Relaxed structures: Fm-3m Pd(100) on P63cm YInO3(10-10)

10 cells of Pd(100) on 1 of YInO3(10-10), with [01-3] along [1-210]; the film is strained by +1.8% and −0.5% in the plane and −0.9% along its normal. The learned potential PET-MAD placed the film on the substrate, for up to three pairs of terminations. DFT then relaxed up to 6 Å on each side of the interface, with the rest of the substrate held and the rest of the film rigid, and the same atoms of each slab alone.

The interface (In24O72Pd60Y24), relaxed in r2SCAN+rVV10:
180
Lattice="6.2753 0 0 0 12.2627 0 0 0 44.8" pbc="T T F"
O 1.78 0.902 6.528
O 4.501 7.035 6.526
O 6.059 3.372 6.583
O 0.222 9.507 6.582
In 1.829 2.915 6.737
In 4.45 9.046 6.735
O 2.108 4.929 6.753
Y 6.204 5.663 6.825
O 4.168 11.06 6.751
Y 0.073 11.796 6.825
Y 3.153 0.065 8.367
O 5.403 0.773 8.412
O 3.108 2.478 8.439
In 5.172 2.873 8.391
Y 3.123 6.197 8.367
O 0.874 6.904 8.41
O 3.17 8.61 8.436
In 1.104 9.005 8.39
O 5.02 5.004 8.516
O 1.257 11.135 8.516
O 2.168 4.977 10.084
O 4.108 11.108 10.085
O 6.245 3.198 10.219
O 0.031 9.33 10.219
In 2.075 2.879 10.255
Y 6.27 5.757 10.289
In 4.2 9.011 10.253
Y 0.006 11.888 10.289
O 2.009 0.809 10.417
O 4.267 6.94 10.416
O 5.138 0.8 11.897
O 1.138 6.931 11.897
In 5.229 2.879 12.056
O 3.138 3.226 12.056
Y 3.138 5.758 12.056
In 1.046 9.011 12.056
O 3.138 9.357 12.056
Y 3.138 11.889 12.056
O 5.316 4.981 12.207
O 0.959 11.112 12.207
Y 0 0.061 13.868
O 2.275 0.8 13.868
O 0 2.484 13.868
In 2.092 2.879 13.868
O 1.918 4.981 13.868
Y 0 6.193 13.868
O 4 6.931 13.868
O 0 8.615 13.868
In 4.183 9.011 13.868
O 4.357 11.112 13.868
O 5.316 4.981 15.529
O 0.959 11.112 15.529
In 5.229 2.879 15.68
O 3.138 3.226 15.679
Y 3.138 5.758 15.679
In 1.046 9.011 15.68
O 3.138 9.357 15.679
Y 3.138 11.889 15.679
O 5.138 0.8 15.838
O 1.138 6.931 15.838
O 2 0.8 17.332
O 4.275 6.931 17.332
In 2.092 2.879 17.491
O 0 3.226 17.491
Y 0 5.758 17.491
In 4.184 9.011 17.491
O 0 9.357 17.491
Y 0 11.889 17.491
O 2.179 4.981 17.642
O 4.097 11.112 17.642
Y 3.138 0.061 19.302
O 5.413 0.8 19.302
O 3.138 2.484 19.302
In 5.23 2.879 19.302
O 5.056 4.981 19.302
Y 3.138 6.193 19.302
O 0.862 6.931 19.302
O 3.138 8.615 19.302
In 1.046 9.011 19.302
O 1.22 11.112 19.302
O 2.179 4.981 20.963
O 4.097 11.112 20.963
In 2.092 2.879 21.114
O 0 3.226 21.114
Y 0 5.758 21.114
In 4.184 9.011 21.114
O 0 9.357 21.114
Y 0 11.889 21.114
O 2 0.8 21.273
O 4.275 6.931 21.273
O 5.146 0.821 22.762
O 1.132 6.95 22.757
In 5.232 2.892 22.949
O 3.135 3.206 22.922
Y 3.141 5.757 22.87
In 1.048 9.019 22.947
O 3.15 9.334 22.934
Y 3.131 11.881 22.871
O 5.323 4.983 23.101
O 0.953 11.111 23.085
O 1.876 4.962 24.619
O 4.371 11.11 24.634
O 2.232 0.784 24.678
O 4.041 6.907 24.685
Y 6.236 0.09 24.764
O 6.253 2.51 24.793
In 2.08 2.86 24.753
Y 0.034 6.23 24.78
O 0.026 8.63 24.785
In 4.212 8.994 24.767
Y 3.156 5.641 26.299
Y 3.112 11.832 26.315
O 3.195 3.358 26.439
O 0.945 11.176 26.412
O 5.372 5.138 26.543
O 3.163 9.518 26.493
O 4.933 0.814 26.612
In 5.278 2.971 26.636
O 1.458 6.984 26.561
In 1.071 9.055 26.628
Pd 4.83 0 28.624
Pd 4.86 6.019 28.618
Pd 2.221 7.205 28.642
Pd 3.598 9.698 28.591
Pd 0.964 11.017 28.596
Pd 3.47 3.522 28.706
Pd 1.02 4.735 28.73
Pd 2.271 1.133 28.809
Pd 5.978 8.486 28.781
Pd 6.146 2.338 28.958
Pd 2.9 5.419 30.642
Pd 4.087 7.83 30.588
Pd 1.638 9.128 30.598
Pd 5.372 10.355 30.596
Pd 2.916 11.513 30.609
Pd 0.421 0.441 30.733
Pd 4.155 1.725 30.712
Pd 5.364 4.215 30.683
Pd 0.382 6.639 30.661
Pd 1.686 2.993 30.765
Pd 6.004 8.492 32.541
Pd 3.517 9.688 32.548
Pd 2.285 1.093 32.602
Pd 6.033 2.343 32.592
Pd 3.528 3.588 32.618
Pd 0.999 4.826 32.599
Pd 4.761 6.051 32.578
Pd 2.247 7.272 32.574
Pd 1.019 10.893 32.593
Pd 4.78 12.124 32.588
Pd 0.38 0.505 34.498
Pd 4.145 1.732 34.498
Pd 1.635 2.958 34.498
Pd 5.4 4.184 34.498
Pd 2.89 5.41 34.498
Pd 0.38 6.637 34.498
Pd 4.145 7.863 34.498
Pd 1.635 9.089 34.498
Pd 5.4 10.316 34.498
Pd 2.89 11.542 34.498
Pd 2.263 1.118 36.407
Pd 6.028 2.344 36.407
Pd 3.518 3.571 36.407
Pd 1.008 4.797 36.407
Pd 4.773 6.023 36.407
Pd 2.263 7.249 36.407
Pd 6.028 8.476 36.407
Pd 3.518 9.702 36.407
Pd 1.008 10.928 36.407
Pd 4.773 12.155 36.407
Pd 0.38 0.504 38.306
Pd 4.146 1.731 38.306
Pd 1.635 2.957 38.306
Pd 5.401 4.183 38.306
Pd 2.891 5.41 38.306
Pd 0.38 6.636 38.306
Pd 4.146 7.862 38.306
Pd 1.635 9.088 38.306
Pd 5.401 10.315 38.306
Pd 2.891 11.541 38.306

The strained slab of Fm-3m Pd(100) alone (Pd60), relaxed in r2SCAN+rVV10:
60
Lattice="6.2753 0 0 0 12.2627 0 0 0 23.04" pbc="T T F"
Pd 2.264 1.125 6.758
Pd 6.031 2.348 6.757
Pd 3.52 3.574 6.76
Pd 1.008 4.8 6.759
Pd 4.773 6.027 6.758
Pd 2.263 7.253 6.756
Pd 6.029 8.48 6.754
Pd 3.517 9.708 6.756
Pd 1.007 10.935 6.757
Pd 4.773 12.16 6.758
Pd 0.379 0.509 8.658
Pd 4.146 1.735 8.659
Pd 1.635 2.961 8.659
Pd 5.4 4.188 8.659
Pd 2.889 5.415 8.658
Pd 0.378 6.642 8.656
Pd 4.144 7.868 8.655
Pd 1.633 9.093 8.655
Pd 5.399 10.318 8.656
Pd 2.889 11.546 8.657
Pd 2.261 1.12 10.568
Pd 6.026 2.348 10.569
Pd 3.515 3.574 10.568
Pd 1.005 4.801 10.567
Pd 4.77 6.028 10.567
Pd 2.26 7.253 10.567
Pd 6.025 8.479 10.567
Pd 3.515 9.704 10.567
Pd 1.005 10.93 10.567
Pd 4.771 12.156 10.568
Pd 0.377 0.507 12.477
Pd 4.142 1.734 12.477
Pd 1.632 2.96 12.477
Pd 5.397 4.186 12.477
Pd 2.887 5.412 12.477
Pd 0.377 6.639 12.477
Pd 4.142 7.865 12.477
Pd 1.632 9.091 12.477
Pd 5.397 10.317 12.477
Pd 2.887 11.544 12.477
Pd 2.26 1.12 14.387
Pd 6.025 2.346 14.387
Pd 3.515 3.573 14.387
Pd 1.004 4.799 14.387
Pd 4.77 6.025 14.387
Pd 2.26 7.251 14.387
Pd 6.025 8.478 14.387
Pd 3.515 9.704 14.387
Pd 1.004 10.93 14.387
Pd 4.77 12.157 14.387
Pd 0.377 0.506 16.285
Pd 4.143 1.733 16.285
Pd 1.632 2.959 16.285
Pd 5.398 4.185 16.285
Pd 2.888 5.412 16.285
Pd 0.377 6.638 16.285
Pd 4.143 7.864 16.285
Pd 1.632 9.09 16.285
Pd 5.398 10.317 16.285
Pd 2.888 11.543 16.285

The interface (In24O72Pd60Y24), relaxed in r2SCAN+rVV10:
180
Lattice="6.2753 0 0 0 12.2627 0 0 0 44.8" pbc="T T F"
O 1.762 4.937 6.539
O 4.513 11.066 6.537
O 6.052 2.427 6.559
O 0.228 8.56 6.555
O 2.142 0.913 6.7
In 1.819 2.919 6.706
O 4.137 7.045 6.699
In 4.459 9.051 6.705
Y 6.236 0.172 6.807
Y 0.041 6.306 6.809
O 5.317 5.012 8.257
Y 3.147 5.759 8.333
O 0.959 11.144 8.257
Y 3.128 11.89 8.334
In 5.152 2.899 8.363
O 3.095 3.286 8.406
In 1.123 9.031 8.363
O 3.182 9.418 8.406
O 5.113 0.788 8.603
O 1.164 6.92 8.604
O 2.005 0.805 10.052
O 4.271 6.937 10.051
In 2.071 2.882 10.222
O 6.238 3.218 10.184
In 4.205 9.013 10.222
O 0.038 9.351 10.184
Y 6.274 5.733 10.252
Y 0.001 11.864 10.252
O 2.175 4.975 10.371
O 4.102 11.105 10.372
Y 3.138 0.061 12.025
O 5.413 0.8 12.025
O 3.138 2.484 12.025
In 5.23 2.879 12.025
O 5.056 4.981 12.025
Y 3.138 6.193 12.025
O 0.862 6.931 12.025
O 3.138 8.615 12.025
In 1.046 9.011 12.025
O 1.22 11.112 12.025
O 2.179 4.981 13.686
O 4.097 11.112 13.686
In 2.092 2.879 13.837
O 0 3.226 13.837
Y 0 5.758 13.837
In 4.184 9.011 13.837
O 0 9.357 13.837
Y 0 11.889 13.837
O 2 0.8 13.996
O 4.275 6.931 13.996
O 5.138 0.8 15.489
O 1.138 6.931 15.489
In 5.229 2.879 15.648
O 3.138 3.226 15.648
Y 3.138 5.758 15.648
In 1.046 9.011 15.648
O 3.138 9.357 15.648
Y 3.138 11.889 15.648
O 5.316 4.981 15.799
O 0.959 11.112 15.799
Y 0 0.061 17.46
O 2.275 0.8 17.46
O 0 2.484 17.46
In 2.092 2.879 17.46
O 1.918 4.981 17.46
Y 0 6.193 17.46
O 4 6.931 17.46
O 0 8.615 17.46
In 4.183 9.011 17.46
O 4.357 11.112 17.46
O 5.316 4.981 19.121
O 0.959 11.112 19.121
In 5.229 2.879 19.271
O 3.138 3.226 19.271
Y 3.138 5.758 19.271
In 1.046 9.011 19.271
O 3.138 9.357 19.271
Y 3.138 11.889 19.271
O 5.138 0.8 19.43
O 1.138 6.931 19.43
O 2 0.8 20.924
O 4.275 6.931 20.924
In 2.092 2.879 21.083
O 0 3.226 21.083
Y 0 5.758 21.083
In 4.184 9.011 21.083
O 0 9.357 21.083
Y 0 11.889 21.083
O 2.179 4.981 21.233
O 4.097 11.112 21.233
Y 3.122 0.08 22.84
Y 3.144 6.216 22.838
O 5.41 0.822 22.898
O 3.121 2.476 22.905
In 5.219 2.896 22.922
O 5.072 4.981 22.893
O 0.863 6.947 22.862
O 3.156 8.624 22.914
In 1.051 9.02 22.923
O 1.199 11.117 22.899
O 2.179 4.928 24.423
O 4.083 11.095 24.464
In 2.067 2.856 24.749
Y 0.054 5.784 24.709
O 0.013 9.371 24.743
Y 6.222 11.887 24.72
O 1.955 0.787 24.817
O 6.242 3.245 24.775
O 4.327 6.899 24.799
In 4.218 8.983 24.751
O 1.44 7.002 26.013
O 4.959 0.78 26.334
Y 3.182 5.698 26.261
Y 3.074 11.837 26.292
O 3.184 3.398 26.445
O 3.196 9.51 26.506
In 5.248 2.875 26.607
In 1.097 8.947 26.58
O 0.962 11.122 26.604
O 5.401 5.116 26.772
Pd 4.842 6.033 28.638
Pd 3.643 9.668 28.578
Pd 4.85 12.249 28.575
Pd 3.44 3.494 28.674
Pd 1.017 4.741 28.657
Pd 2.255 7.214 28.693
Pd 0.99 10.959 28.663
Pd 2.272 1.098 28.804
Pd 6.035 8.455 28.77
Pd 6.148 2.316 28.935
Pd 2.902 5.391 30.626
Pd 4.149 7.806 30.601
Pd 1.675 9.102 30.616
Pd 5.389 10.322 30.602
Pd 2.948 11.492 30.605
Pd 0.422 0.426 30.724
Pd 4.165 1.703 30.688
Pd 1.69 2.979 30.739
Pd 5.376 4.194 30.652
Pd 0.415 6.605 30.654
Pd 6.035 8.465 32.54
Pd 2.3 1.079 32.587
Pd 6.044 2.327 32.578
Pd 3.541 3.566 32.599
Pd 1.016 4.798 32.594
Pd 4.786 6.016 32.568
Pd 2.28 7.241 32.569
Pd 3.541 9.669 32.554
Pd 1.04 10.877 32.582
Pd 4.797 12.109 32.583
Pd 0.401 0.484 34.489
Pd 4.166 1.71 34.489
Pd 1.656 2.936 34.489
Pd 5.421 4.163 34.489
Pd 2.911 5.389 34.489
Pd 0.401 6.615 34.489
Pd 4.166 7.841 34.489
Pd 1.656 9.068 34.489
Pd 5.421 10.294 34.489
Pd 2.911 11.52 34.489
Pd 2.283 1.097 36.398
Pd 6.048 2.323 36.398
Pd 3.538 3.549 36.398
Pd 1.028 4.776 36.398
Pd 4.793 6.002 36.398
Pd 2.283 7.228 36.398
Pd 6.048 8.454 36.398
Pd 3.538 9.68 36.398
Pd 1.028 10.907 36.398
Pd 4.793 12.133 36.398
Pd 0.401 0.483 38.297
Pd 4.166 1.709 38.297
Pd 1.656 2.935 38.297
Pd 5.421 4.162 38.297
Pd 2.911 5.388 38.297
Pd 0.401 6.614 38.297
Pd 4.166 7.841 38.297
Pd 1.656 9.067 38.297
Pd 5.421 10.293 38.297
Pd 2.911 11.519 38.297

The interface (In24O72Pd60Y24), relaxed in r2SCAN+rVV10:
180
Lattice="6.2753 0 0 0 12.2627 0 0 0 44.8" pbc="T T F"
O 5.228 4.878 6.521
O 1.048 11.01 6.52
O 2.921 3.334 6.594
O 3.358 9.468 6.591
In 4.972 2.863 6.74
In 1.307 8.996 6.74
O 4.954 0.848 6.782
Y 3.131 5.629 6.835
O 1.327 6.981 6.78
Y 3.145 11.763 6.836
O 2.01 0.744 8.276
O 4.266 6.876 8.274
In 2.024 2.843 8.394
Y 6.27 5.746 8.382
In 4.252 8.974 8.392
Y 0.005 11.876 8.383
O 6.24 3.187 8.456
O 0.037 9.319 8.456
O 2.148 4.976 8.657
O 4.128 11.107 8.656
O 3.102 2.491 10.223
O 5.061 4.984 10.237
O 3.176 8.622 10.222
O 1.215 11.115 10.238
Y 3.141 0.08 10.289
O 5.41 0.811 10.258
In 5.206 2.884 10.267
Y 3.135 6.211 10.289
O 0.866 6.943 10.257
In 1.071 9.016 10.267
O 2.179 4.981 11.912
O 4.097 11.112 11.912
In 2.092 2.879 12.063
O 0 3.226 12.063
Y 0 5.758 12.063
In 4.184 9.011 12.063
O 0 9.357 12.063
Y 0 11.889 12.063
O 2 0.8 12.222
O 4.275 6.931 12.222
O 5.138 0.8 13.715
O 1.138 6.931 13.715
In 5.229 2.879 13.874
O 3.138 3.226 13.874
Y 3.138 5.758 13.874
In 1.046 9.011 13.874
O 3.138 9.357 13.874
Y 3.138 11.889 13.874
O 5.316 4.981 14.025
O 0.959 11.112 14.025
Y 0 0.061 15.686
O 2.275 0.8 15.686
O 0 2.484 15.686
In 2.092 2.879 15.686
O 1.918 4.981 15.686
Y 0 6.193 15.686
O 4 6.931 15.686
O 0 8.615 15.686
In 4.183 9.011 15.686
O 4.357 11.112 15.686
O 5.316 4.981 17.347
O 0.959 11.112 17.347
In 5.229 2.879 17.497
O 3.138 3.226 17.497
Y 3.138 5.758 17.497
In 1.046 9.011 17.497
O 3.138 9.357 17.497
Y 3.138 11.889 17.497
O 5.138 0.8 17.656
O 1.138 6.931 17.656
O 2 0.8 19.15
O 4.275 6.931 19.15
In 2.092 2.879 19.309
O 0 3.226 19.309
Y 0 5.758 19.309
In 4.184 9.011 19.309
O 0 9.357 19.309
Y 0 11.889 19.309
O 2.179 4.981 19.459
O 4.097 11.112 19.459
Y 3.138 0.061 21.12
O 5.413 0.8 21.12
O 3.138 2.484 21.12
In 5.23 2.879 21.12
O 5.056 4.981 21.12
Y 3.138 6.193 21.12
O 0.862 6.931 21.12
O 3.138 8.615 21.12
In 1.046 9.011 21.12
O 1.22 11.112 21.12
O 2.175 4.961 22.773
O 4.096 11.092 22.778
O 6.252 3.222 22.944
Y 6.272 5.74 22.879
O 0.015 9.361 22.934
Y 0.005 11.877 22.878
In 2.078 2.872 22.957
In 4.194 9 22.958
O 2.02 0.801 23.093
O 4.256 6.932 23.109
O 5.131 0.817 24.506
O 1.167 6.963 24.486
In 5.17 2.914 24.767
O 3.086 3.271 24.797
O 5.278 5.015 24.821
Y 3.099 5.733 24.791
In 1.086 9.047 24.758
O 3.184 9.383 24.804
O 0.997 11.137 24.82
Y 3.177 11.875 24.777
Y 0.052 0.152 26.31
Y 6.228 6.335 26.287
O 2.224 0.822 26.441
O 6.241 8.593 26.447
O 6.231 2.436 26.494
O 1.668 5.008 26.515
In 2.042 2.938 26.646
O 4.009 6.857 26.582
O 4.498 11.176 26.577
In 4.162 9.021 26.653
Pd 2.184 0.964 28.606
Pd 5.817 2.284 28.598
Pd 0.922 4.782 28.637
Pd 4.559 5.962 28.626
Pd 4.594 11.978 28.619
Pd 2.127 7.252 28.726
Pd 5.953 8.461 28.717
Pd 3.436 3.499 28.787
Pd 0.876 10.851 28.817
Pd 3.276 9.648 28.968
Pd 0.227 0.471 30.614
Pd 4.047 1.63 30.604
Pd 1.501 2.86 30.601
Pd 5.329 4.155 30.591
Pd 0.248 6.562 30.646
Pd 2.757 5.346 30.664
Pd 4.056 7.767 30.688
Pd 5.266 10.26 30.718
Pd 2.725 11.545 30.739
Pd 1.46 8.989 30.771
Pd 3.413 3.493 32.545
Pd 2.123 1.093 32.597
Pd 5.901 2.297 32.553
Pd 0.894 4.712 32.58
Pd 4.657 5.933 32.582
Pd 2.145 7.157 32.605
Pd 5.891 8.395 32.623
Pd 3.387 9.641 32.597
Pd 0.859 10.891 32.607
Pd 4.64 12.123 32.594
Pd 0.253 0.442 34.503
Pd 4.018 1.669 34.503
Pd 1.508 2.895 34.503
Pd 5.273 4.121 34.503
Pd 2.763 5.347 34.503
Pd 0.253 6.574 34.503
Pd 4.018 7.8 34.503
Pd 1.508 9.026 34.503
Pd 5.273 10.252 34.503
Pd 2.763 11.479 34.503
Pd 2.135 1.055 36.413
Pd 5.9 2.281 36.413
Pd 3.39 3.508 36.413
Pd 0.88 4.734 36.413
Pd 4.645 5.96 36.413
Pd 2.135 7.186 36.413
Pd 5.9 8.413 36.413
Pd 3.39 9.639 36.413
Pd 0.88 10.865 36.413
Pd 4.645 12.091 36.413
Pd 0.253 0.441 38.311
Pd 4.018 1.668 38.311
Pd 1.508 2.894 38.311
Pd 5.273 4.12 38.311
Pd 2.763 5.346 38.311
Pd 0.253 6.573 38.311
Pd 4.018 7.799 38.311
Pd 1.508 9.025 38.311
Pd 5.273 10.252 38.311
Pd 2.763 11.478 38.311
